Relaxed structures from a DFT study of Sn on S's site in free-standing monolayer 1T-SnS2

They can include metastable forms and reference structures, such as a clean host or a free molecule. Learned potentials proposed many of the starting structures, and made any amorphous part.

A slab (S71Sn37, charge -1, net moment 1 μB), relaxed in r2SCAN+rVV10:
108
Lattice="21.931 0 0 -10.9655 18.9928 0 0 0 19" pbc="T T F"
S 1.891 1.003 7.657
S 5.495 1.051 7.726
S 9.149 1.059 7.723
S 3.684 4.238 7.707
S 7.313 4.221 7.734
S -0.019 4.299 7.667
S -1.852 7.397 7.745
S 1.829 7.397 7.733
S 5.483 7.389 7.738
S 9.141 7.389 7.744
S 14.614 10.548 7.736
S -3.658 10.552 7.712
S -0.001 10.558 7.704
S 3.663 10.559 7.73
S -5.483 13.713 7.709
S -1.823 13.718 7.694
S 1.839 13.723 7.718
S -7.312 16.855 7.738
S -3.648 16.877 7.698
S 0.012 16.888 7.715
S 20.019 1.012 7.794
S 12.804 1.057 7.765
S 16.443 1.059 7.84
S 10.979 4.221 7.752
S 14.654 4.21 7.813
S 12.803 7.379 7.761
S 16.456 7.361 7.78
S 7.316 10.564 7.756
S 10.963 10.565 7.762
S 5.489 13.726 7.768
S 12.775 13.736 7.777
S 9.144 13.753 7.814
S 3.664 16.887 7.767
S 7.31 16.878 7.84
S 18.32 4.187 7.903
S 10.958 16.934 7.893
Sn 1.825 3.164 9.022
Sn 10.969 -0.001 9.196
Sn 5.486 3.148 9.201
Sn 9.138 3.162 9.2
Sn 12.794 3.162 9.238
Sn -0.018 6.33 9.207
Sn 3.642 6.342 9.205
Sn 7.306 6.329 9.201
Sn 10.966 6.331 9.215
Sn -5.48 9.502 9.199
Sn -1.826 9.499 9.185
Sn 1.824 9.503 9.182
Sn 5.48 9.499 9.205
Sn 9.138 9.498 9.217
Sn 12.792 9.497 9.214
Sn -7.304 12.662 9.197
Sn -3.654 12.662 9.164
Sn 0.002 12.664 9.162
Sn 3.656 12.665 9.201
Sn 7.308 12.666 9.242
Sn -5.479 15.827 9.179
Sn -1.825 15.828 9.159
Sn 1.831 15.829 9.193
Sn -7.319 18.977 9.199
Sn -3.651 18.986 9.175
Sn 14.623 -0.002 9.261
Sn 18.284 0.007 9.331
Sn 0.006 0.056 9.309
Sn -1.778 3.143 9.334
Sn 16.454 3.145 9.342
Sn -3.642 6.345 9.289
Sn 14.629 6.326 9.254
Sn 10.965 12.673 9.253
Sn -9.118 15.833 9.283
Sn 5.482 15.831 9.263
Sn 9.123 15.846 9.341
S 0.014 8.478 10.649
S -5.472 11.613 10.65
S -1.825 11.622 10.633
S 1.822 11.615 10.646
S -3.641 14.768 10.63
S -0.008 14.769 10.635
S -5.443 17.931 10.642
S -1.823 17.93 10.641
S 3.669 2.098 10.651
S 7.32 2.108 10.66
S 10.943 2.106 10.677
S 14.558 2.111 10.745
S 1.824 5.289 10.655
S 5.475 5.27 10.657
S 9.13 5.275 10.668
S 12.773 5.283 10.699
S 3.658 8.449 10.666
S 7.307 8.435 10.67
S 10.962 8.439 10.68
S -3.673 8.505 10.683
S 14.617 8.459 10.684
S 5.469 11.591 10.682
S 9.135 11.588 10.701
S 12.806 11.597 10.683
S -7.263 14.727 10.678
S 7.281 14.721 10.746
S 3.63 14.755 10.683
S 1.799 17.925 10.681
S 5.435 17.911 10.743
S 18.156 2.057 10.844
S 16.433 5.302 10.753
S -1.826 5.464 10.769
S 10.982 14.75 10.75
S -8.973 17.847 10.759
S 9.037 17.868 10.839
Sn 0.066 2.129 11.343

A slab (S71Sn37, charge -2), relaxed in r2SCAN+rVV10:
108
Lattice="21.931 0 0 -10.9655 18.9928 0 0 0 19" pbc="T T F"
S 1.928 0.997 7.718
S 20.004 1 7.72
S 9.141 1.059 7.717
S 12.79 1.059 7.717
S 10.965 4.226 7.742
S -0.002 4.336 7.72
S 7.315 10.549 7.742
S 14.616 10.549 7.742
S -3.66 10.553 7.716
S 0 10.557 7.701
S 3.66 10.553 7.717
S -5.485 13.713 7.716
S -1.83 13.716 7.681
S 1.83 13.716 7.681
S 5.485 13.713 7.717
S -3.65 16.88 7.701
S 0 16.886 7.681
S 3.651 16.88 7.701
S 5.503 1.059 7.771
S 16.428 1.059 7.771
S 7.284 4.219 7.783
S 14.646 4.22 7.783
S -1.841 7.402 7.771
S 1.841 7.402 7.771
S 5.468 7.364 7.783
S 9.13 7.382 7.759
S 12.8 7.382 7.759
S 16.462 7.364 7.783
S 10.965 10.561 7.759
S 9.15 13.741 7.783
S 12.781 13.741 7.783
S -7.303 16.863 7.771
S 7.304 16.863 7.771
S 3.62 4.2 7.881
S 18.313 4.2 7.883
S 10.966 16.924 7.881
Sn 0 12.661 9.142
Sn -1.829 15.828 9.142
Sn 1.829 15.828 9.142
Sn 10.966 0 9.164
Sn 9.137 3.159 9.206
Sn 12.794 3.159 9.206
Sn 7.296 6.323 9.244
Sn 10.965 6.331 9.216
Sn 14.635 6.323 9.243
Sn -5.477 9.499 9.205
Sn -1.825 9.499 9.194
Sn 1.825 9.499 9.194
Sn 5.477 9.499 9.206
Sn 9.138 9.497 9.216
Sn 12.793 9.497 9.216
Sn -7.305 12.666 9.206
Sn -3.655 12.662 9.163
Sn 3.655 12.662 9.163
Sn 7.305 12.666 9.206
Sn 10.965 12.679 9.244
Sn -5.48 15.829 9.194
Sn 5.48 15.829 9.194
Sn -3.655 18.99 9.195
Sn 3.655 18.99 9.194
Sn 3.649 0.004 9.262
Sn 18.282 0.004 9.262
Sn 0 0.071 9.272
Sn -1.767 3.13 9.279
Sn 1.765 3.13 9.269
Sn 5.474 3.135 9.3
Sn 16.456 3.136 9.3
Sn -3.625 6.339 9.3
Sn 0 6.324 9.262
Sn 3.625 6.339 9.3
Sn -9.115 15.85 9.3
Sn 9.116 15.85 9.3
S -1.826 11.634 10.629
S 1.826 11.634 10.629
S -3.631 14.76 10.629
S 0 14.772 10.604
S 3.631 14.76 10.629
S -1.805 17.923 10.629
S 1.805 17.923 10.629
S 7.38 2.102 10.693
S 10.966 2.099 10.655
S 14.551 2.102 10.693
S 5.503 5.288 10.736
S 9.152 5.276 10.683
S 12.779 5.276 10.683
S 16.428 5.288 10.736
S 10.965 8.442 10.681
S -3.683 8.506 10.693
S 0 8.513 10.669
S 3.682 8.506 10.693
S 7.317 8.453 10.683
S 14.614 8.453 10.682
S -5.473 11.612 10.655
S 5.473 11.613 10.655
S 9.131 11.595 10.683
S 12.8 11.595 10.683
S -7.268 14.716 10.693
S 7.268 14.717 10.693
S 10.965 14.749 10.736
S -5.421 17.902 10.67
S 5.421 17.903 10.67
S 3.821 2.022 10.793
S 18.109 2.023 10.794
S -1.835 5.464 10.794
S 1.834 5.463 10.793
S -8.978 17.838 10.794
S 8.979 17.838 10.793
Sn 0.007 2.109 11.319

A slab (S71Sn37, charge -2), relaxed in r2SCAN+rVV10:
108
Lattice="21.931 0 0 -10.9655 18.9928 0 0 0 19" pbc="T T F"
S 19.863 0.899 7.603
S 0.013 4.506 7.599
S 2.041 0.931 7.834
S 18.142 4.297 7.94
S 5.553 1.051 8.007
S 9.165 1.054 8.01
S 12.787 1.054 8.018
S 16.403 1.06 8.028
S 7.3 4.219 8.039
S 10.966 4.22 8.025
S 14.614 4.221 8.038
S -1.854 7.424 8.022
S 1.856 7.428 7.979
S 5.477 7.371 8.029
S 9.131 7.382 8.021
S 12.791 7.386 8.019
S 16.444 7.39 8.035
S -3.657 10.558 8.012
S -0.002 10.571 7.986
S 3.655 10.564 7.991
S 7.311 10.55 8.006
S 10.964 10.558 8.018
S 14.62 10.552 8.019
S -5.467 13.696 8.004
S -1.825 13.715 7.993
S 1.827 13.718 7.988
S 5.471 13.712 7.991
S 9.147 13.73 8.026
S 12.789 13.728 8.033
S -7.271 16.826 8.004
S 7.287 16.838 7.982
S -3.628 16.868 7.993
S 0.004 16.884 7.996
S 3.638 16.875 7.991
S 3.64 4.207 8.081
S 10.968 16.907 8.081
Sn -1.698 3.09 8.606
Sn 0.028 6.322 9.416
Sn -7.294 18.983 9.441
Sn 7.333 18.972 9.423
Sn 10.966 -0.001 9.474
Sn 0.076 0.115 9.495
Sn 1.768 3.041 9.488
Sn 5.459 3.14 9.518
Sn 16.45 3.149 9.515
Sn 9.13 3.161 9.488
Sn 12.788 3.161 9.494
Sn -3.64 6.339 9.511
Sn 3.624 6.312 9.514
Sn 7.29 6.321 9.498
Sn 10.958 6.332 9.485
Sn 14.618 6.332 9.489
Sn -5.482 9.503 9.488
Sn -1.822 9.508 9.482
Sn 1.829 9.497 9.458
Sn 5.476 9.494 9.469
Sn 9.135 9.498 9.476
Sn 12.788 9.503 9.48
Sn -7.31 12.672 9.481
Sn -3.654 12.662 9.468
Sn 0.003 12.66 9.451
Sn 3.658 12.66 9.456
Sn 7.309 12.669 9.467
Sn 10.964 12.684 9.493
Sn -5.476 15.821 9.47
Sn -1.826 15.827 9.455
Sn 1.831 15.826 9.453
Sn 5.483 15.826 9.461
Sn -9.128 15.862 9.512
Sn 9.139 15.863 9.512
Sn -3.647 18.99 9.473
Sn 3.648 18.982 9.488
S 7.318 8.448 10.944
S 10.963 8.444 10.945
S 0.003 8.474 10.906
S 3.677 8.472 10.935
S -5.48 11.606 10.946
S -1.829 11.627 10.935
S 1.831 11.618 10.921
S 5.48 11.608 10.929
S 9.137 11.598 10.941
S 12.79 11.598 10.948
S 7.295 14.736 10.934
S -3.64 14.762 10.932
S 0.003 14.77 10.919
S 3.647 14.762 10.923
S -5.445 17.915 10.923
S -1.811 17.928 10.935
S 1.809 17.927 10.94
S 5.456 17.918 10.911
S 3.772 2.018 10.993
S 7.347 2.114 10.958
S 10.968 2.108 10.953
S 14.589 2.121 10.965
S 5.49 5.278 10.976
S 9.144 5.283 10.954
S 12.788 5.286 10.954
S 16.449 5.277 10.956
S 1.789 5.479 10.992
S 14.61 8.443 10.95
S -3.681 8.466 10.959
S -7.296 14.738 10.952
S 10.968 14.764 10.972
S -8.998 17.88 10.992
S 8.944 17.867 10.996
S 18.09 1.98 11.072
S -1.807 5.504 11.068
Sn -1.383 2.909 11.401

A slab (S71Sn37, charge -2), relaxed in HSE06:
108
Lattice="21.9573 0 0 -10.9787 19.0156 0 0 0 19" pbc="T T F"
S 1.938 0.994 7.731
S 20.02 0.996 7.734
S 9.152 1.062 7.726
S 12.805 1.062 7.726
S -0.002 4.35 7.734
S -3.665 10.564 7.726
S 0 10.571 7.709
S 3.666 10.564 7.727
S -5.492 13.728 7.726
S -1.833 13.732 7.684
S 1.833 13.732 7.685
S 5.492 13.728 7.727
S -3.654 16.9 7.708
S 0 16.906 7.684
S 3.654 16.9 7.709
S 5.513 1.06 7.788
S 16.444 1.06 7.788
S 7.289 4.223 7.803
S 10.978 4.232 7.755
S 14.668 4.223 7.802
S -1.844 7.414 7.788
S 1.844 7.414 7.788
S 5.472 7.371 7.803
S 9.14 7.39 7.775
S 12.817 7.39 7.774
S 16.485 7.371 7.802
S 7.324 10.561 7.756
S 10.978 10.574 7.774
S 14.633 10.561 7.755
S 9.161 13.761 7.803
S 12.796 13.761 7.803
S -7.31 16.881 7.788
S 7.31 16.881 7.788
S 3.622 4.204 7.907
S 18.336 4.204 7.908
S 10.979 16.946 7.907
Sn 0 12.677 9.131
Sn -1.829 15.846 9.131
Sn 1.83 15.846 9.131
Sn 10.979 0 9.155
Sn 9.148 3.163 9.204
Sn 12.809 3.163 9.204
Sn 7.303 6.33 9.247
Sn 10.978 6.339 9.215
Sn 14.653 6.33 9.246
Sn -5.483 9.511 9.204
Sn -1.827 9.513 9.191
Sn 1.827 9.513 9.191
Sn 5.483 9.511 9.204
Sn 9.149 9.508 9.215
Sn 12.808 9.508 9.215
Sn -7.313 12.681 9.204
Sn -3.659 12.677 9.155
Sn 3.66 12.677 9.155
Sn 7.313 12.681 9.204
Sn 10.979 12.695 9.246
Sn -5.483 15.846 9.19
Sn 5.483 15.846 9.191
Sn -3.656 19.01 9.19
Sn 3.656 19.011 9.19
Sn 3.659 0.001 9.27
Sn 18.299 0.001 9.271
Sn 0 0.074 9.262
Sn -1.767 3.133 9.269
Sn 1.765 3.133 9.261
Sn 5.483 3.133 9.31
Sn 16.474 3.134 9.31
Sn 0 6.338 9.271
Sn -3.626 6.351 9.31
Sn 3.625 6.351 9.311
Sn -9.121 15.87 9.31
Sn 9.121 15.87 9.31
S 10.979 2.101 10.635
S -5.479 11.627 10.635
S 5.479 11.627 10.635
S -1.827 11.652 10.605
S 1.827 11.652 10.606
S -3.631 14.776 10.605
S 0 14.79 10.578
S 3.632 14.777 10.606
S -1.804 17.942 10.605
S 1.804 17.942 10.605
S 7.397 2.099 10.679
S 14.561 2.1 10.679
S 5.51 5.294 10.725
S 9.164 5.282 10.667
S 12.793 5.282 10.667
S 16.447 5.295 10.725
S -3.687 8.525 10.679
S 0 8.536 10.654
S 3.686 8.525 10.68
S 7.326 8.464 10.667
S 10.979 8.452 10.664
S 14.631 8.465 10.666
S 9.141 11.608 10.667
S 12.816 11.608 10.667
S -7.268 14.73 10.679
S 7.269 14.73 10.68
S 10.979 14.766 10.725
S -5.415 17.917 10.654
S 5.416 17.917 10.654
S 3.839 2.014 10.789
S 18.119 2.015 10.789
S -1.835 5.486 10.79
S 1.834 5.486 10.789
S -8.974 17.854 10.789
S 8.975 17.854 10.789
Sn 0.006 2.111 11.316

A slab (S71Sn37, charge +2), relaxed in HSE06:
108
Lattice="21.9573 0 0 -10.9787 19.0156 0 0 0 19" pbc="T T F"
S 3.793 4.24 7.271
S 7.465 4.289 7.324
S 18.128 4.285 7.268
S -0.015 4.09 7.378
S 14.595 4.23 7.448
S -1.849 7.369 7.389
S 1.834 7.369 7.378
S 5.522 7.416 7.421
S 16.421 7.434 7.427
S -0.01 10.551 7.449
S 1.881 0.965 7.505
S 16.464 1.028 7.517
S 20.118 1.024 7.537
S 9.141 1.053 7.488
S 12.799 1.051 7.493
S 11.003 4.239 7.462
S 9.178 7.446 7.463
S 12.795 7.432 7.475
S -3.678 10.567 7.476
S 3.661 10.557 7.472
S 7.334 10.598 7.523
S 14.612 10.605 7.521
S -1.849 13.729 7.504
S 1.823 13.719 7.498
S 5.492 13.734 7.547
S -3.688 16.897 7.537
S -0.013 16.889 7.499
S 3.659 16.881 7.523
S 5.421 1.058 7.56
S 10.973 10.615 7.55
S -5.511 13.75 7.562
S 9.162 13.802 7.642
S 12.772 13.776 7.625
S 7.33 16.89 7.614
S -7.357 16.879 7.662
S 11.01 17.034 7.835
Sn 2.018 3.192 8.56
Sn 19.866 3.253 8.59
Sn 5.72 3.255 8.673
Sn -0.009 6.325 8.8
Sn 3.679 6.373 8.818
Sn 18.245 6.379 8.826
Sn 9.218 3.175 8.911
Sn 12.798 3.173 8.935
Sn 16.377 3.163 8.893
Sn 7.363 6.386 8.87
Sn 10.99 6.361 8.924
Sn 14.613 6.357 8.902
Sn -1.836 9.504 8.887
Sn 1.818 9.502 8.885
Sn 5.489 9.523 8.924
Sn 16.453 9.522 8.93
Sn -0.01 12.666 8.936
Sn 0.003 18.998 8.943
Sn 9.153 9.529 8.972
Sn 12.8 9.525 8.973
Sn -7.317 12.671 9.023
Sn -3.661 12.669 8.964
Sn 3.643 12.666 8.958
Sn 7.301 12.681 9.021
Sn -5.472 15.834 9.048
Sn -1.828 15.835 8.964
Sn 1.813 15.828 8.958
Sn 5.455 15.827 9.017
Sn -3.62 19.003 8.974
Sn 3.618 18.994 8.959
Sn 10.961 12.676 9.071
Sn -7.321 18.967 9.074
Sn 7.241 18.976 9.053
Sn 21.844 0.134 9.166
Sn 12.795 15.784 9.153
Sn 9.102 15.851 9.172
S -1.815 5.158 10.2
S 1.809 5.152 10.168
S 5.458 5.194 10.238
S 7.297 2.183 10.328
S 18.338 2.189 10.316
S 9.131 5.289 10.343
S 16.486 5.278 10.308
S -3.639 8.404 10.337
S -0.003 8.374 10.303
S 3.636 8.389 10.332
S 10.977 2.117 10.392
S 14.625 2.124 10.394
S 12.809 5.291 10.374
S 7.29 8.42 10.38
S 10.972 8.441 10.409
S 14.649 8.437 10.385
S -5.465 11.587 10.428
S -1.822 11.578 10.38
S 1.809 11.571 10.378
S 5.45 11.58 10.422
S -3.634 14.777 10.447
S -0.009 14.768 10.406
S 3.617 14.765 10.433
S -1.806 17.966 10.417
S 1.803 17.952 10.411
S 3.239 2.068 10.497
S 9.118 11.596 10.477
S 12.814 11.602 10.473
S -7.283 14.748 10.525
S 7.243 14.751 10.52
S -5.407 18.015 10.463
S 5.402 17.968 10.465
S 10.959 14.771 10.586
S 8.962 17.936 10.597
S -8.764 17.788 10.824
Sn 1.17 0.935 11.732

A slab (S71Sn37, charge +2), relaxed in HSE06:
108
Lattice="21.9573 0 0 -10.9787 19.0156 0 0 0 19" pbc="T T F"
S -0.189 4.275 7.247
S 3.909 4.293 7.418
S 18.041 4.305 7.486
S -1.903 7.418 7.612
S 5.625 7.481 7.646
S 1.846 7.287 7.674
S 16.365 7.461 7.707
S 1.909 0.98 7.785
S 16.451 1.025 7.833
S 7.36 4.222 7.785
S 10.953 4.233 7.841
S 14.54 4.232 7.776
S 9.188 7.439 7.804
S 12.767 7.438 7.817
S 0.016 10.523 7.782
S -3.679 10.575 7.791
S 3.671 10.556 7.805
S 14.6 10.624 7.848
S 5.48 1.021 7.909
S 9.143 1.037 7.878
S 12.788 1.042 7.858
S 20.192 1.011 7.879
S 7.36 10.639 7.851
S 10.978 10.639 7.89
S -5.498 13.747 7.889
S -1.819 13.708 7.852
S 1.844 13.71 7.861
S 5.515 13.754 7.906
S -3.655 16.884 7.893
S 0.007 16.878 7.874
S 3.674 16.879 7.887
S 9.188 13.845 7.991
S 12.784 13.822 7.978
S -7.337 16.908 7.977
S 7.368 16.92 7.971
Sn 1.847 3.312 8.173
S 11.015 17.145 8.224
Sn 19.807 3.225 8.723
Sn -0.102 6.291 8.947
Sn 3.825 6.404 8.917
Sn 18.187 6.374 9.043
Sn 5.578 3.144 9.215
Sn 16.336 3.157 9.194
Sn 7.384 6.36 9.195
Sn 14.582 6.362 9.223
Sn -1.846 9.491 9.188
Sn 1.831 9.492 9.222
Sn 16.438 9.531 9.238
Sn 5.525 9.556 9.232
Sn 9.172 3.16 9.305
Sn 12.765 3.168 9.292
Sn 10.977 6.36 9.288
Sn 9.164 9.547 9.302
Sn 12.794 9.542 9.309
Sn -3.653 12.661 9.296
Sn 0.008 12.654 9.29
Sn 3.667 12.678 9.313
Sn -1.811 15.818 9.325
Sn 1.834 15.829 9.33
Sn 0.007 18.993 9.324
Sn 3.636 19.001 9.309
Sn 18.281 0.012 9.367
Sn -7.321 12.695 9.356
Sn 7.34 12.726 9.368
Sn 10.981 12.72 9.414
Sn -5.459 15.821 9.375
Sn 5.491 15.86 9.38
Sn -7.273 18.954 9.442
Sn -3.616 18.98 9.355
Sn -9.136 15.868 9.511
Sn 9.169 15.922 9.52
Sn 0.051 0.186 9.819
S 1.632 4.647 10.23
S -1.813 5.086 10.346
S 5.361 5.276 10.542
S 18.313 2.254 10.575
S 16.483 5.292 10.587
S 0.009 8.25 10.553
S 3.635 8.307 10.573
S -3.634 8.356 10.609
S 14.616 2.138 10.734
S 9.109 5.301 10.722
S 12.801 5.298 10.725
S 7.28 8.42 10.686
S 14.649 8.441 10.706
S -1.804 11.528 10.708
S 1.825 11.538 10.724
S 3.725 2.048 10.812
S 7.313 2.149 10.757
S 10.971 2.117 10.769
S 10.965 8.457 10.752
S -5.457 11.573 10.75
S 5.467 11.581 10.758
S 9.131 11.613 10.815
S 12.821 11.614 10.811
S -3.614 14.739 10.785
S 0.012 14.743 10.768
S 3.645 14.766 10.793
S -5.402 17.931 10.832
S -1.796 17.94 10.793
S 1.828 17.952 10.778
S 5.453 18.003 10.801
S -7.259 14.753 10.859
S 7.287 14.799 10.868
S 10.985 14.802 10.938
S -8.95 17.915 11.029
S 9.023 18.029 10.986
Sn 1.377 2.426 11.753

A slab (S71Sn37, charge +1, net moment 1 μB), relaxed in HSE06:
108
Lattice="21.9573 0 0 -10.9787 19.0156 0 0 0 19" pbc="T T F"
S 0.071 4.318 7.483
S 3.86 4.354 7.474
S 19.951 0.871 7.554
S 1.831 1.088 7.587
S 5.512 1.056 7.667
S 9.169 1.058 7.75
S 7.389 4.245 7.7
S 1.826 7.402 7.729
S 5.538 7.45 7.707
S -7.332 16.889 7.706
S -3.654 16.891 7.732
S 12.814 1.049 7.816
S 11.013 4.229 7.78
S 14.665 4.217 7.838
S 18.267 4.23 7.823
S -1.853 7.373 7.816
S 9.18 7.412 7.757
S 12.823 7.395 7.789
S 16.481 7.371 7.821
S -3.655 10.552 7.785
S -0.014 10.555 7.782
S 3.661 10.566 7.779
S 7.33 10.581 7.782
S 10.986 10.571 7.782
S 14.642 10.556 7.779
S -5.491 13.725 7.753
S -1.831 13.723 7.774
S 1.825 13.726 7.794
S 5.478 13.724 7.811
S 9.14 13.732 7.799
S 12.799 13.731 7.771
S 0.002 16.897 7.784
S 3.646 16.901 7.825
S 7.284 16.871 7.825
S 10.956 16.875 7.767
S 16.443 1.061 7.881
Sn -1.697 3.024 8.668
Sn 2.065 3.28 8.684
Sn 5.566 3.167 9.091
Sn 3.713 6.392 9.098
Sn -7.313 19.013 9.105
Sn 9.173 3.169 9.201
Sn 10.988 6.345 9.231
Sn 0.004 6.36 9.197
Sn 7.349 6.354 9.173
Sn -5.493 9.519 9.241
Sn 1.833 9.525 9.216
Sn 5.506 9.522 9.221
Sn 9.16 9.515 9.229
Sn 12.81 9.514 9.236
Sn -7.318 12.68 9.215
Sn -3.665 12.681 9.22
Sn -0.006 12.678 9.235
Sn 3.65 12.672 9.25
Sn 10.979 12.677 9.241
Sn -9.142 15.84 9.211
Sn -1.835 15.842 9.215
Sn -5.489 15.85 9.179
Sn 10.941 18.949 9.159
Sn -3.65 19.008 9.164
Sn -0.008 19.008 9.236
Sn 12.8 3.163 9.265
Sn 16.434 3.16 9.337
Sn 14.626 6.345 9.263
Sn 18.279 6.348 9.308
Sn -1.833 9.522 9.255
Sn 7.315 12.669 9.257
Sn 1.815 15.836 9.252
Sn 5.46 15.82 9.278
Sn 9.12 15.815 9.262
Sn 3.626 18.997 9.305
Sn 7.272 18.966 9.287
S 3.577 2.187 10.428
S 1.801 5.081 10.446
S 7.292 2.121 10.613
S 5.46 5.263 10.555
S 3.656 8.399 10.64
S -9.086 17.982 10.618
S -5.505 17.996 10.597
S 10.947 2.111 10.69
S 9.133 5.281 10.653
S 12.797 5.289 10.705
S 16.467 5.284 10.742
S 0.041 8.438 10.669
S 7.318 8.434 10.659
S -3.668 8.484 10.71
S 10.979 8.453 10.683
S 14.638 8.46 10.697
S -5.492 11.638 10.677
S -1.833 11.626 10.691
S 1.825 11.606 10.689
S 5.479 11.595 10.699
S 9.154 11.614 10.695
S 12.816 11.63 10.681
S -7.311 14.807 10.65
S -3.675 14.804 10.656
S -0.021 14.784 10.688
S 3.634 14.766 10.717
S 7.308 14.762 10.723
S 10.986 14.806 10.685
S 1.79 17.943 10.721
S 5.455 17.919 10.742
S 9.099 17.945 10.717
S -1.857 17.963 10.659
S 14.583 2.111 10.753
S 18.087 1.997 10.909
S -1.813 5.518 10.855
Sn -1.538 3.001 11.526

A slab (S71Sn37, charge +1, net moment 1 μB), relaxed in HSE06:
108
Lattice="21.9573 0 0 -10.9787 19.0156 0 0 0 19" pbc="T T F"
S -0.158 4.271 7.247
S 3.951 4.218 7.449
S 18.048 4.306 7.464
S -1.93 7.445 7.598
S 1.784 7.375 7.679
S 16.359 7.468 7.703
S 1.901 0.964 7.827
S 12.796 1.045 7.835
S 16.464 1.026 7.808
S 7.375 4.23 7.826
S 10.956 4.234 7.841
S 14.547 4.238 7.755
S 12.757 7.443 7.825
S 5.583 7.458 7.805
S 0.012 10.546 7.802
S -3.683 10.587 7.801
S 3.685 10.567 7.839
S 5.482 1.014 7.944
S 9.148 1.039 7.875
S 20.204 1.011 7.866
S 9.159 7.435 7.866
S 7.347 10.622 7.909
S 10.964 10.631 7.923
S 14.595 10.625 7.862
S -5.5 13.748 7.903
S -1.823 13.716 7.857
S 1.851 13.719 7.858
S 5.52 13.756 7.912
S -3.656 16.885 7.903
S 0.009 16.88 7.86
S 3.682 16.882 7.868
S 9.186 13.835 8.008
S 12.782 13.815 7.995
S -7.334 16.905 7.999
S 7.376 16.918 7.963
Sn 1.882 3.309 8.212
S 11.014 17.127 8.228
Sn 19.838 3.242 8.691
Sn -0.102 6.337 8.908
Sn 18.193 6.383 9.032
Sn 5.566 3.169 9.248
Sn 16.354 3.163 9.162
Sn 3.759 6.37 9.164
Sn 14.584 6.363 9.212
Sn -1.842 9.504 9.2
Sn 1.838 9.479 9.241
Sn 16.439 9.533 9.245
Sn 18.296 0.019 9.349
Sn 9.167 3.163 9.314
Sn 12.771 3.171 9.271
Sn 7.358 6.35 9.296
Sn 10.972 6.356 9.304
Sn 5.508 9.54 9.318
Sn 12.789 9.539 9.327
Sn -3.651 12.666 9.308
Sn 0.012 12.659 9.292
Sn 3.667 12.673 9.321
Sn -1.81 15.825 9.322
Sn 1.838 15.832 9.313
Sn 0.009 18.998 9.304
Sn 3.644 19.005 9.282
Sn 9.151 9.537 9.358
Sn -7.32 12.693 9.372
Sn 7.335 12.719 9.391
Sn 10.976 12.714 9.437
Sn -5.458 15.824 9.391
Sn 5.496 15.861 9.369
Sn -3.619 18.989 9.366
Sn -9.133 15.862 9.525
Sn 9.17 15.919 9.525
Sn -7.266 18.957 9.472
Sn 0.064 0.175 9.815
S 1.556 4.568 10.288
S -1.811 5.115 10.31
S 18.331 2.266 10.546
S 16.488 5.291 10.567
S -0.023 8.262 10.574
S -3.644 8.367 10.61
S 14.632 2.141 10.703
S 5.524 5.216 10.706
S 12.824 5.292 10.717
S 14.653 8.437 10.708
S 3.635 8.46 10.714
S -1.814 11.542 10.72
S 1.812 11.562 10.73
S 7.328 2.125 10.77
S 10.989 2.111 10.756
S 9.16 5.288 10.758
S 7.306 8.44 10.775
S 10.985 8.455 10.782
S -5.459 11.574 10.761
S 5.476 11.621 10.793
S 9.139 11.625 10.849
S 12.825 11.613 10.829
S -3.609 14.742 10.794
S 0.015 14.758 10.76
S 3.647 14.783 10.784
S -1.783 17.939 10.786
S 1.836 17.959 10.753
S 5.458 18.014 10.778
S 3.711 2.022 10.868
S -7.255 14.743 10.874
S 7.288 14.813 10.872
S -5.395 17.914 10.854
S 10.984 14.799 10.951
S -8.953 17.888 11.042
S 9.016 18.027 10.98
Sn 1.33 2.367 11.753
